Relaxed surfaces of LaB2C2 (P4/mbm)

Miller indices refer to the conventional cell with roughly a = 5.4 Å, c = 4.0 Å. A slab's termination, or an adsorbate's site, needn't be the most stable one. Unless it was free, the lattice is the bulk crystal's, which may come from another functional.

A (001) slab (12 B, 12 C and 6 La atoms), relaxed in RPBE:
30
Lattice="5.4288 0 0 0 5.4288 0 0 0 27.7088" pbc="T T F"
La 2.714 2.714 8.14
B 3.477 0.738 9.813
C 1.853 0.885 9.827
C 4.544 1.853 9.827
B 0.738 1.952 9.813
B 4.691 3.477 9.813
C 0.885 3.575 9.827
C 3.575 4.544 9.827
B 1.952 4.691 9.813
La 0 0 11.79
La 2.714 2.714 11.877
B 3.465 0.751 13.854
C 1.842 0.872 13.854
C 4.557 1.842 13.854
B 0.751 1.964 13.854
B 4.678 3.465 13.854
C 0.872 3.586 13.854
C 3.586 4.557 13.854
B 1.964 4.678 13.854
La 0 0 15.832
La 2.714 2.714 15.919
B 3.452 0.763 17.896
C 1.829 0.861 17.881
C 4.568 1.829 17.881
B 0.763 1.976 17.896
B 4.666 3.452 17.896
C 0.861 3.6 17.881
C 3.6 4.568 17.881
B 1.976 4.666 17.896
La 0 0 19.569

A (001) slab with H added as an adsorbate (24 B, 24 C, 1 H and 12 La atoms), relaxed in RPBE with the first 38 atoms held:
61
Lattice="5.4288 5.4288 0 -5.4288 5.4288 0 0 0 27.7088" pbc="T T F"
La -2.714 2.714 6.89
La 2.714 2.714 6.89
C -0.885 1.853 8.577
B 0.738 1.952 8.563
B -0.738 3.477 8.563
C 0.885 3.575 8.577
C -1.853 4.544 8.577
C 3.575 4.544 8.577
B -3.477 4.691 8.563
B 1.952 4.691 8.563
B -1.952 6.167 8.563
B 3.477 6.167 8.563
C -3.575 6.314 8.577
C 1.853 6.314 8.577
C -0.885 7.282 8.577
B 0.738 7.38 8.563
B -0.738 8.906 8.563
C 0.885 9.004 8.577
La 0 0 10.54
La 0 5.429 10.54
La -2.714 2.714 10.627
La 2.714 2.714 10.627
C -0.872 1.842 12.604
B 0.751 1.964 12.604
B -0.751 3.465 12.604
C 0.872 3.586 12.604
C -1.842 4.557 12.604
C 3.586 4.557 12.604
B -3.465 4.678 12.604
B 1.964 4.678 12.604
B -1.964 6.179 12.604
B 3.465 6.179 12.604
C -3.586 6.301 12.604
C 1.842 6.301 12.604
C -0.872 7.271 12.604
B 0.751 7.393 12.604
B -0.751 8.894 12.604
C 0.872 9.015 12.604
La 0 0 14.572
La 0 5.429 14.596
La -2.714 2.714 14.673
La 2.715 2.714 14.673
C -0.855 1.831 16.623
B 0.771 1.977 16.638
B -0.758 3.456 16.638
C 0.867 3.596 16.621
C -1.832 4.563 16.623
C 3.598 4.573 16.622
B -3.451 4.659 16.638
B 1.973 4.671 16.636
B -1.972 6.187 16.64
B 3.452 6.199 16.636
C -3.597 6.284 16.624
C 1.833 6.295 16.62
C -0.866 7.262 16.622
B 0.759 7.402 16.637
B -0.769 8.881 16.637
C 0.856 9.027 16.623
La -0.001 0 18.284
La 0.007 5.429 18.399
H 0.049 5.428 20.628

A (001) slab with H added as an adsorbate (24 B, 24 C, 1 H and 12 La atoms), relaxed in RPBE with the first 38 atoms held:
61
Lattice="5.4288 5.4288 0 -5.4288 5.4288 0 0 0 27.7088" pbc="T T F"
La -2.714 2.714 6.89
La 2.714 2.714 6.89
C -0.885 1.853 8.577
B 0.738 1.952 8.563
B -0.738 3.477 8.563
C 0.885 3.575 8.577
C -1.853 4.544 8.577
C 3.575 4.544 8.577
B -3.477 4.691 8.563
B 1.952 4.691 8.563
B -1.952 6.167 8.563
B 3.477 6.167 8.563
C -3.575 6.314 8.577
C 1.853 6.314 8.577
C -0.885 7.282 8.577
B 0.738 7.38 8.563
B -0.738 8.906 8.563
C 0.885 9.004 8.577
La 0 0 10.54
La 0 5.429 10.54
La -2.714 2.714 10.627
La 2.714 2.714 10.627
C -0.872 1.842 12.604
B 0.751 1.964 12.604
B -0.751 3.465 12.604
C 0.872 3.586 12.604
C -1.842 4.557 12.604
C 3.586 4.557 12.604
B -3.465 4.678 12.604
B 1.964 4.678 12.604
B -1.964 6.179 12.604
B 3.465 6.179 12.604
C -3.586 6.301 12.604
C 1.842 6.301 12.604
C -0.872 7.271 12.604
B 0.751 7.393 12.604
B -0.751 8.894 12.604
C 0.872 9.015 12.604
La 0.002 5.45 14.588
La -0.002 10.836 14.588
La -2.677 8.141 14.674
La 2.677 8.146 14.674
C -0.863 1.829 16.478
B 0.765 1.98 16.495
B -0.764 3.446 16.494
C 0.864 3.598 16.478
C -1.832 4.561 16.603
B 1.981 4.662 16.629
B 3.448 6.193 16.628
C -3.596 6.294 16.604
C 3.603 4.576 16.685
B -3.465 4.667 16.685
B -1.964 6.188 16.685
C 1.826 6.28 16.684
C -0.858 7.259 16.726
B 0.757 7.39 16.747
B -0.756 8.895 16.748
C 0.858 9.025 16.726
La 0.002 0.328 18.373
La -0.003 5.099 18.371
H -0.008 2.708 19.605
